Relaxed structures from a DFT study of As substituting for Si at the coincidence interface of Si-terminated CoSi2(111) with β-Si3N4(0001)

They can include metastable forms and reference structures, such as a clean host or a free molecule. Learned potentials proposed many of the starting structures, and made any amorphous part.

A periodic cell (AsCo20N32Si63), relaxed in r2SCAN with the first 26 atoms held:
116
Lattice="7.5171 0 0 -3.7586 6.51 0 3.7586 -2.17 27.2728" pbc="T T T"
Si 3.755 2.171 0.519
Si 0.167 2.176 0.615
Si -1.964 5.275 0.615
Si 1.785 5.571 0.615
Si 9.728 -1.459 23.218
Si 5.142 -1.187 23.218
Si 7.67 2.648 23.218
N -0.004 4.341 23.22
N 2.367 0.247 23.263
N 6.115 1.931 23.263
N 2.783 4.335 23.263
N 8.937 -1.884 24.659
N 5.17 -0.29 24.659
N 8.434 2.176 24.659
Si 2.268 1.125 24.775
Si 5.404 1.406 24.775
N 3.755 2.171 24.774
Si 3.593 3.982 24.775
Si 9.295 -1.256 26.278
Si 5.535 -0.913 26.278
Si 7.711 2.172 26.278
Si 3.755 2.171 26.638
Co 7.246 -2.151 27.038
Co 9.51 0.845 27.038
Co 5.784 1.308 27.038
Co -0.004 4.341 27.212
Si 3.702 0.016 2.103
Si 5.64 3.202 2.104
Si 1.916 3.287 2.103
Si 7.511 -0.001 2.198
Co 0.044 2.177 2.865
Co 3.756 2.168 2.87
Co -1.903 5.38 2.867
Co 1.846 5.463 2.866
Si -0.003 4.342 3.63
Si 1.893 1.063 3.654
Si 5.649 1.111 3.654
Si 3.728 4.338 3.653
Si 0 2.163 5.171
Si 3.752 2.166 5.176
Si -1.89 5.418 5.171
Si 1.872 5.429 5.171
Co 1.869 1.078 5.945
Co 5.636 1.081 5.944
Co -0.006 4.336 5.915
Co 3.75 4.341 5.944
Si 3.749 -0.006 6.691
Si 7.51 -0.004 6.731
Si 5.634 3.249 6.69
Si 1.871 3.255 6.692
Si 1.853 1.101 8.235
Si 5.612 1.053 8.233
Si -0.01 4.332 8.204
Si 3.774 4.334 8.234
Co 3.706 -0.024 8.99
Co 7.506 -0.005 9.042
Co 5.664 3.22 8.989
Co 1.878 3.294 8.99
Si 3.75 2.164 9.687
Si 0.036 2.194 9.752
Si -1.887 5.367 9.752
Si 1.825 5.443 9.751
Si 3.58 -0.005 11.256
Si 5.712 3.103 11.257
Si 1.955 3.396 11.258
As 7.508 -0.004 11.411
Co 3.749 2.163 11.942
Co 5.503 -0.851 12.14
Co 0.259 2.155 12.14
Co 5.485 5.194 12.14
Si -0.009 4.336 12.545
Si 2.085 1.011 12.959
Si 5.578 1.304 12.962
Si 3.583 4.18 12.959
Si 5.236 -1.118 14.414
Si 0.164 2.524 14.414
N -0.006 4.338 14.408
Si 5.855 5.097 14.414
N 2.341 0.277 14.546
N 6.095 1.892 14.546
N 2.821 4.337 14.545
N 5.142 -0.243 15.931
N 0.969 2.171 15.93
N 5.146 4.578 15.931
Si 2.367 1.181 15.983
Si 5.3 1.462 15.984
N 3.752 2.169 15.974
Si 3.59 3.863 15.983
Si 5.13 -1.155 17.395
N 2.351 0.223 17.422
N 6.139 1.927 17.422
Si 0.185 2.638 17.395
N -0.006 4.339 17.38
N 2.769 4.356 17.422
Si 5.943 5.024 17.395
N 5.149 -0.219 18.857
Si 2.38 1.145 18.881
Si 5.328 1.492 18.882
N 0.987 2.155 18.857
N 3.753 2.17 18.886
Si 3.553 3.872 18.882
N 5.124 4.572 18.858
Si 9.697 -1.493 20.316
Si 5.127 -1.145 20.317
N 2.357 0.218 20.34
N 6.143 1.936 20.339
Si 7.713 2.638 20.316
N -0.005 4.34 20.309
N 2.762 4.356 20.34
N 5.156 -0.227 21.778
Si 2.375 1.158 21.799
Si 5.321 1.482 21.799
N 0.977 2.155 21.778
N 3.754 2.17 21.81
Si 3.567 3.871 21.799
N 5.129 4.583 21.778

A periodic cell (AsCo20N32Si63), relaxed in r2SCAN with the first 26 atoms held:
116
Lattice="7.5171 0 0 -3.7586 6.51 0 3.7586 -2.17 27.2728" pbc="T T T"
Si 3.755 2.171 0.519
Si 0.167 2.176 0.615
Si -1.964 5.275 0.615
Si 1.785 5.571 0.615
Si 9.728 -1.459 23.218
Si 5.142 -1.187 23.218
Si 7.67 2.648 23.218
N -0.004 4.341 23.22
N 2.367 0.247 23.263
N 6.115 1.931 23.263
N 2.783 4.335 23.263
N 8.937 -1.884 24.659
N 5.17 -0.29 24.659
N 8.434 2.176 24.659
Si 2.268 1.125 24.775
Si 5.404 1.406 24.775
N 3.755 2.171 24.774
Si 3.593 3.982 24.775
Si 9.295 -1.256 26.278
Si 5.535 -0.913 26.278
Si 7.711 2.172 26.278
Si 3.755 2.171 26.638
Co 7.246 -2.151 27.038
Co 9.51 0.845 27.038
Co 5.784 1.308 27.038
Co -0.004 4.341 27.212
Si 3.701 0.015 2.106
Si 5.64 3.203 2.106
Si 1.914 3.287 2.106
Si 7.509 -0.003 2.199
Co 0.042 2.178 2.867
Co 3.754 2.169 2.868
Co -1.903 5.378 2.871
Co 1.842 5.461 2.871
Si -0.005 4.34 3.644
Si 1.892 1.061 3.654
Si 5.647 1.11 3.654
Si 3.726 4.338 3.657
Si -0.004 2.166 5.174
Si 3.749 2.166 5.172
Si -1.891 5.415 5.176
Si 1.869 5.426 5.178
Co 1.87 1.08 5.942
Co 5.628 1.083 5.944
Co -0.009 4.335 5.939
Co 3.748 4.335 5.951
Si 3.747 -0.007 6.702
Si 7.505 -0.002 6.715
Si 5.632 3.247 6.711
Si 1.869 3.255 6.708
Si 5.609 1.05 8.232
Si 1.851 1.097 8.224
Si -0.01 4.33 8.233
Si 3.772 4.337 8.241
Co 3.705 -0.025 9.009
Co 7.496 0 9.026
Co 5.662 3.216 9.007
Co 1.88 3.301 9.02
Si 3.713 2.145 9.666
Si 0.079 2.129 9.767
Si -1.934 5.424 9.759
Si 1.86 5.47 9.801
Si 3.586 -0.031 11.271
As 5.71 3.079 11.287
Si 1.96 3.377 11.288
Si 7.522 -0.006 11.386
Co 3.743 2.123 11.95
Co 5.495 5.194 12.133
Co 5.528 -0.849 12.151
Co 0.26 2.144 12.154
Si 0.03 4.349 12.567
Si 1.995 0.918 12.899
Si 3.542 4.308 12.921
Si 5.715 1.216 12.954
Si 5.242 -1.124 14.428
Si 0.157 2.529 14.414
N -0.006 4.343 14.421
Si 5.856 5.105 14.409
N 2.329 0.287 14.528
N 6.087 1.891 14.541
N 2.825 4.333 14.542
N 5.143 -0.241 15.933
N 0.965 2.173 15.925
N 5.15 4.577 15.925
Si 2.362 1.184 15.968
Si 5.293 1.464 15.981
N 3.749 2.168 15.972
Si 3.595 3.86 15.977
Si 5.133 -1.156 17.397
N 2.349 0.226 17.412
N 6.136 1.93 17.418
Si 0.183 2.64 17.392
N -0.005 4.341 17.38
N 2.772 4.357 17.417
Si 5.944 5.027 17.39
N 5.15 -0.218 18.857
Si 2.379 1.145 18.875
Si 5.327 1.493 18.88
N 0.986 2.155 18.854
N 3.753 2.17 18.883
Si 3.554 3.872 18.878
N 5.125 4.574 18.854
Si 9.697 -1.492 20.314
Si 5.128 -1.145 20.316
N 2.357 0.219 20.335
N 6.142 1.937 20.338
Si 7.713 2.638 20.314
N -0.004 4.34 20.308
N 2.763 4.356 20.338
N 5.157 -0.226 21.778
Si 2.375 1.157 21.797
Si 5.321 1.483 21.799
N 0.977 2.154 21.777
N 3.754 2.17 21.809
Si 3.567 3.871 21.798
N 5.13 4.584 21.777

A periodic cell (AsCo20N32Si63), relaxed in r2SCAN with the first 26 atoms held:
116
Lattice="7.5171 0 0 -3.7586 6.51 0 3.7586 -2.17 27.2728" pbc="T T T"
Si 3.755 2.171 0.519
Si 0.167 2.176 0.615
Si -1.964 5.275 0.615
Si 1.785 5.571 0.615
Si 9.728 -1.459 23.218
Si 5.142 -1.187 23.218
Si 7.67 2.648 23.218
N -0.004 4.341 23.22
N 2.367 0.247 23.263
N 6.115 1.931 23.263
N 2.783 4.335 23.263
N 8.937 -1.884 24.659
N 5.17 -0.29 24.659
N 8.434 2.176 24.659
Si 2.268 1.125 24.775
Si 5.404 1.406 24.775
N 3.755 2.171 24.774
Si 3.593 3.982 24.775
Si 9.295 -1.256 26.278
Si 5.535 -0.913 26.278
Si 7.711 2.172 26.278
Si 3.755 2.171 26.638
Co 7.246 -2.151 27.038
Co 9.51 0.845 27.038
Co 5.784 1.308 27.038
Co -0.004 4.341 27.212
Si 3.706 0.009 2.103
Si 5.647 3.197 2.103
Si 1.921 3.281 2.103
Si 7.517 -0.008 2.198
Co 0.049 2.171 2.865
Co 3.761 2.161 2.866
Co -1.896 5.373 2.867
Co 1.85 5.456 2.867
Si 0.002 4.335 3.634
Si 3.734 4.331 3.648
Si 1.9 1.055 3.651
Si 5.654 1.104 3.652
Si 0.008 2.153 5.172
Si 3.762 2.154 5.171
Si -1.879 5.406 5.171
Si 1.88 5.417 5.171
Co 1.883 1.067 5.939
Co 5.643 1.07 5.941
Co 0.003 4.325 5.924
Co 3.761 4.325 5.935
Si 3.758 -0.017 6.703
Si 7.522 -0.018 6.713
Si 1.883 3.243 6.689
Si 5.643 3.237 6.696
Si 5.621 1.035 8.232
Si 1.87 1.081 8.231
Si -0.002 4.318 8.22
Si 3.789 4.319 8.23
Co 3.719 -0.046 9.007
Co 7.52 -0.022 9.016
Co 5.676 3.201 8.994
Co 1.89 3.28 8.981
Si 3.764 2.144 9.699
Si 0.049 2.133 9.773
Si -1.909 5.372 9.788
Si 1.877 5.451 9.789
Si 5.73 3.082 11.247
Si 1.913 3.336 11.214
Si 3.629 -0.015 11.276
Si 7.52 0.014 11.34
Co 3.734 2.131 11.952
Co 5.547 -0.907 12.142
Co 0.257 2.13 12.143
Co 5.496 5.202 12.138
Si -0.007 4.318 12.544
Si 2.007 0.913 12.911
Si 5.675 1.236 12.903
As 3.577 4.208 12.906
Si 5.207 -1.112 14.43
Si 0.148 2.511 14.411
N -0.017 4.328 14.414
Si 5.876 5.103 14.427
N 2.338 0.282 14.539
N 6.078 1.871 14.521
N 2.775 4.354 14.609
N 5.106 -0.235 15.94
N 0.954 2.163 15.927
N 5.145 4.575 15.929
Si 2.359 1.186 15.976
Si 5.287 1.466 15.971
N 3.742 2.176 15.973
Si 3.586 3.866 16.004
Si 5.12 -1.152 17.401
N 2.345 0.226 17.418
N 6.128 1.928 17.413
Si 0.175 2.636 17.392
N -0.011 4.337 17.382
N 2.765 4.367 17.436
Si 5.94 5.027 17.396
N 5.14 -0.215 18.862
Si 2.374 1.146 18.878
Si 5.321 1.496 18.878
N 0.98 2.154 18.854
N 3.747 2.173 18.886
Si 3.549 3.875 18.89
N 5.122 4.573 18.859
Si 9.696 -1.491 20.316
Si 5.124 -1.143 20.319
N 2.354 0.22 20.338
N 6.138 1.938 20.337
Si 7.709 2.639 20.314
N -0.006 4.341 20.31
N 2.76 4.359 20.346
N 5.154 -0.225 21.78
Si 2.374 1.158 21.798
Si 5.319 1.484 21.799
N 0.975 2.154 21.776
N 3.753 2.171 21.811
Si 3.567 3.872 21.801
N 5.129 4.583 21.779

A periodic cell (AsCo20N32Si63), relaxed in r2SCAN with the first 26 atoms held:
116
Lattice="7.5171 0 0 -3.7586 6.51 0 3.7586 -2.17 27.2728" pbc="T T T"
Si 3.755 2.171 0.519
Si 0.167 2.176 0.615
Si -1.964 5.275 0.615
Si 1.785 5.571 0.615
Si 9.728 -1.459 23.218
Si 5.142 -1.187 23.218
Si 7.67 2.648 23.218
N -0.004 4.341 23.22
N 2.367 0.247 23.263
N 6.115 1.931 23.263
N 2.783 4.335 23.263
N 8.937 -1.884 24.659
N 5.17 -0.29 24.659
N 8.434 2.176 24.659
Si 2.268 1.125 24.775
Si 5.404 1.406 24.775
N 3.755 2.171 24.774
Si 3.593 3.982 24.775
Si 9.295 -1.256 26.278
Si 5.535 -0.913 26.278
Si 7.711 2.172 26.278
Si 3.755 2.171 26.638
Co 7.246 -2.151 27.038
Co 9.51 0.845 27.038
Co 5.784 1.308 27.038
Co -0.004 4.341 27.212
Si 3.701 0.016 2.102
Si 5.641 3.202 2.103
Si 1.916 3.287 2.103
Si 7.511 -0.002 2.197
Co 0.044 2.177 2.864
Co 3.756 2.168 2.867
Co -1.903 5.38 2.865
Co 1.846 5.463 2.865
Si 1.893 1.062 3.65
Si 5.649 1.111 3.65
Si -0.003 4.342 3.628
Si 3.728 4.338 3.649
Si 0 2.163 5.169
Si 3.752 2.166 5.172
Si -1.89 5.418 5.169
Si 1.873 5.428 5.169
Co 1.871 1.079 5.939
Co 5.634 1.081 5.938
Co -0.007 4.336 5.913
Co 3.75 4.339 5.938
Si 3.749 -0.007 6.688
Si 7.51 -0.004 6.723
Si 5.635 3.25 6.688
Si 1.871 3.256 6.689
Si 5.616 1.047 8.226
Si 1.846 1.1 8.228
Si -0.011 4.331 8.209
Si 3.777 4.339 8.227
Co 3.701 -0.031 8.983
Co 7.506 -0.006 9.041
Co 5.67 3.218 8.982
Co 1.875 3.301 8.984
Si 3.75 2.163 9.671
Si 0.042 2.149 9.787
Si -1.928 5.385 9.787
Si 1.861 5.47 9.787
Si 3.596 0.075 11.208
Si 5.636 3.077 11.209
Si 2.016 3.341 11.209
Si 7.509 -0.005 11.405
Co 3.749 2.164 11.954
Co 5.51 -0.836 12.145
Co 0.269 2.143 12.146
Co 5.47 5.191 12.145
As -0.008 4.336 12.476
Si 2.021 0.942 12.926
Si 5.672 1.283 12.927
Si 3.555 4.271 12.925
Si 5.241 -1.107 14.435
Si 0.171 2.516 14.435
Si 5.844 5.095 14.435
N 2.334 0.274 14.541
N 6.101 1.888 14.541
N -0.006 4.338 14.466
N 2.82 4.343 14.541
N 5.146 -0.234 15.944
N 0.975 2.163 15.943
N 5.136 4.576 15.944
Si 2.373 1.176 15.98
Si 5.301 1.47 15.98
N 3.752 2.169 15.971
Si 3.582 3.859 15.98
Si 5.13 -1.153 17.402
N 2.356 0.221 17.422
N 6.138 1.933 17.422
Si 0.187 2.638 17.402
N -0.006 4.339 17.379
N 2.764 4.353 17.423
Si 5.942 5.023 17.402
N 5.15 -0.217 18.861
Si 2.381 1.143 18.881
Si 5.328 1.494 18.882
N 0.988 2.153 18.861
N 3.753 2.17 18.885
Si 3.551 3.871 18.882
N 5.122 4.572 18.862
Si 9.697 -1.493 20.319
Si 5.128 -1.145 20.319
N 2.358 0.218 20.34
N 6.142 1.937 20.34
Si 7.713 2.638 20.318
N -0.005 4.34 20.309
N 2.761 4.355 20.341
N 5.156 -0.226 21.779
Si 2.376 1.158 21.8
Si 5.321 1.483 21.8
N 0.978 2.154 21.779
N 3.754 2.17 21.811
Si 3.567 3.871 21.8
N 5.129 4.583 21.779

A slab (AsCo20N32Si63), relaxed in r2SCAN with the first 26 atoms held:
116
Lattice="7.5171 0 0 -3.7586 6.51 0 0 0 38.84" pbc="T T F"
Si 0.153 2.648 15.513
N -0.004 4.341 15.516
Si -1.548 5.051 15.513
Si 1.383 5.323 15.513
N 2.367 0.247 15.559
N 6.115 1.93 15.559
N 2.783 4.335 15.559
N 0.917 2.176 16.954
N -2.339 4.626 16.954
N 1.41 6.22 16.954
Si 2.268 1.125 17.071
Si 5.404 1.406 17.071
N 3.755 2.171 17.07
Si 3.593 3.981 17.071
Si 0.194 2.171 18.574
Si -1.982 5.254 18.574
Si 1.775 5.597 18.574
Si 3.755 2.171 18.934
Co 1.993 0.845 19.334
Co 5.784 1.308 19.334
Co 3.487 4.359 19.334
Co -0.004 4.341 19.508
Si 7.513 0.001 20.088
Si 3.926 0.006 20.184
Si 1.795 3.105 20.184
Si 5.544 3.401 20.184
N -0.004 4.342 6.496
N 2.317 0.265 6.725
N 6.124 1.879 6.725
N 2.823 4.37 6.725
Si -0.029 2.671 6.977
Si -1.438 5.199 6.978
Si 1.455 5.155 6.977
Si 2.369 1.164 8.145
Si 5.32 1.475 8.145
Si 3.575 3.876 8.145
N 3.755 2.171 8.188
N 1.012 2.253 8.244
N -2.321 4.506 8.244
N 1.297 6.266 8.244
N 2.314 0.242 9.673
N 6.146 1.888 9.673
Si 0.178 2.628 9.724
N -0.004 4.341 9.678
N 2.804 4.384 9.673
Si -1.579 5.041 9.724
Si 1.389 5.356 9.724
Si 2.382 1.147 11.144
Si 5.328 1.494 11.143
N 3.755 2.171 11.148
Si 3.554 3.872 11.143
N 0.991 2.163 11.164
N -2.388 4.569 11.164
N 1.385 6.292 11.164
N 2.36 0.224 12.618
N 6.138 1.936 12.618
Si 0.191 2.638 12.618
N -0.004 4.341 12.609
N 2.766 4.353 12.618
Si -1.577 5.023 12.618
Si 1.374 5.362 12.618
Si 2.377 1.156 14.087
Si 5.322 1.484 14.087
N 0.976 2.151 14.074
N 3.755 2.171 14.098
Si 3.565 3.872 14.087
N -2.39 4.587 14.074
N 1.403 6.284 14.074
Si 1.886 1.033 21.674
Si 5.675 1.133 21.672
Si 3.698 4.364 21.672
Si -0.006 4.347 21.768
Co 3.807 0.014 22.447
Co 7.51 0.003 22.445
Co 1.856 3.209 22.442
Co 5.598 3.305 22.446
Si -0.038 2.171 23.223
Si 3.754 2.174 23.222
Si 1.891 5.4 23.228
Si -1.87 5.458 23.229
Si 3.762 0.009 24.76
Si 7.51 0.009 24.758
Si 1.868 3.254 24.757
Si 5.625 3.271 24.759
Co -0.015 2.179 25.508
Co 3.751 2.18 25.52
Co -1.882 5.443 25.519
Co 1.878 5.427 25.517
Si 1.867 1.102 26.293
Si 5.633 1.093 26.293
Si -0.007 4.348 26.296
Si 3.756 4.353 26.295
Si -0.01 2.192 27.807
Si 3.75 2.195 27.826
Si -1.888 5.448 27.823
Si 1.876 5.445 27.821
Co 1.87 1.107 28.594
Co 5.63 1.103 28.594
Co -0.007 4.358 28.595
Co 3.754 4.358 28.598
Si 3.749 0.016 29.378
Si 7.51 0.011 29.386
Si -1.889 3.272 29.386
Si 1.877 3.275 29.386
Si 1.878 1.107 30.876
Si 5.623 1.107 30.876
Si -0.007 4.373 30.877
Si 3.751 4.366 30.904
Co -0.008 0.038 31.681
Co 3.75 0.026 31.68
Co -1.875 3.274 31.68
Co 1.861 3.274 31.68
Si 3.752 2.199 32.292
Si -1.89 5.447 32.294
Si 1.874 5.448 32.295
As -0.007 2.195 32.563

A slab (AsCo20N32Si63), relaxed in r2SCAN with the first 26 atoms held:
116
Lattice="7.5171 0 0 -3.7586 6.51 0 0 0 38.84" pbc="T T F"
Si 0.153 2.648 15.513
N -0.004 4.341 15.516
Si -1.548 5.051 15.513
Si 1.383 5.323 15.513
N 2.367 0.247 15.559
N 6.115 1.93 15.559
N 2.783 4.335 15.559
N 0.917 2.176 16.954
N -2.339 4.626 16.954
N 1.41 6.22 16.954
Si 2.268 1.125 17.071
Si 5.404 1.406 17.071
N 3.755 2.171 17.07
Si 3.593 3.981 17.071
Si 0.194 2.171 18.574
Si -1.982 5.254 18.574
Si 1.775 5.597 18.574
Si 3.755 2.171 18.934
Co 1.993 0.845 19.334
Co 5.784 1.308 19.334
Co 3.487 4.359 19.334
Co -0.004 4.341 19.508
Si 7.513 0.001 20.088
Si 3.926 0.006 20.184
Si 1.795 3.105 20.184
Si 5.544 3.401 20.184
N -0.004 4.341 6.497
N 2.316 0.265 6.725
N 6.125 1.878 6.725
N 2.823 4.37 6.725
Si -0.029 2.671 6.978
Si -1.438 5.199 6.978
Si 1.455 5.155 6.978
Si 2.369 1.163 8.145
Si 5.32 1.475 8.145
Si 3.575 3.875 8.145
N 3.755 2.171 8.186
N 1.012 2.252 8.244
N -2.321 4.506 8.244
N 1.297 6.266 8.244
N 2.314 0.242 9.673
N 6.145 1.888 9.673
Si 0.178 2.628 9.724
N -0.004 4.341 9.678
N 2.804 4.383 9.673
Si -1.579 5.041 9.724
Si 1.389 5.355 9.724
Si 2.382 1.147 11.144
Si 5.328 1.494 11.144
N 3.755 2.171 11.148
Si 3.554 3.872 11.144
N 0.991 2.163 11.164
N -2.388 4.569 11.165
N 1.385 6.292 11.165
N 2.359 0.224 12.619
N 6.138 1.936 12.618
Si 0.191 2.638 12.618
N -0.004 4.341 12.609
N 2.766 4.353 12.619
Si -1.577 5.023 12.618
Si 1.373 5.362 12.618
Si 2.376 1.156 14.087
Si 5.322 1.484 14.087
N 0.976 2.151 14.074
N 3.755 2.171 14.098
Si 3.565 3.872 14.087
N -2.39 4.587 14.074
N 1.402 6.284 14.074
Si 1.885 1.032 21.673
Si 5.675 1.133 21.672
Si 3.698 4.364 21.673
Si -0.006 4.347 21.767
Co 3.807 0.013 22.446
Co 7.51 0.005 22.446
Co 1.854 3.208 22.443
Co 5.599 3.304 22.446
Si -0.038 2.17 23.228
Si 3.754 2.174 23.219
Si 1.892 5.399 23.227
Si -1.871 5.457 23.228
Si 3.761 0.006 24.759
Si 7.51 0.008 24.76
Si 1.867 3.253 24.757
Si 5.626 3.271 24.759
Co -0.015 2.178 25.52
Co 3.751 2.178 25.512
Co -1.883 5.441 25.519
Co 1.877 5.425 25.517
Si 1.869 1.098 26.29
Si 5.63 1.089 26.29
Si -0.007 4.351 26.306
Si 3.756 4.352 26.289
Si -0.01 2.19 27.82
Si 3.75 2.189 27.812
Si -1.885 5.447 27.82
Si 1.874 5.443 27.818
Co 1.87 1.103 28.591
Co 5.629 1.099 28.592
Co -0.007 4.358 28.598
Co 3.755 4.356 28.592
Si -0.007 0.014 29.383
Si 3.749 0.058 29.368
Si 1.91 3.249 29.37
Si 5.594 3.245 29.371
Si 1.87 1.109 30.902
Si 5.632 1.108 30.902
As -0.007 4.365 30.903
Si 3.752 4.366 30.903
Co -0.007 0.023 31.672
Co 3.75 0.029 31.697
Co -1.889 3.276 31.698
Co 1.876 3.277 31.697
Si 3.752 2.193 32.336
Si -0.007 2.139 32.414
Si -1.934 5.472 32.415
Si 1.918 5.473 32.416
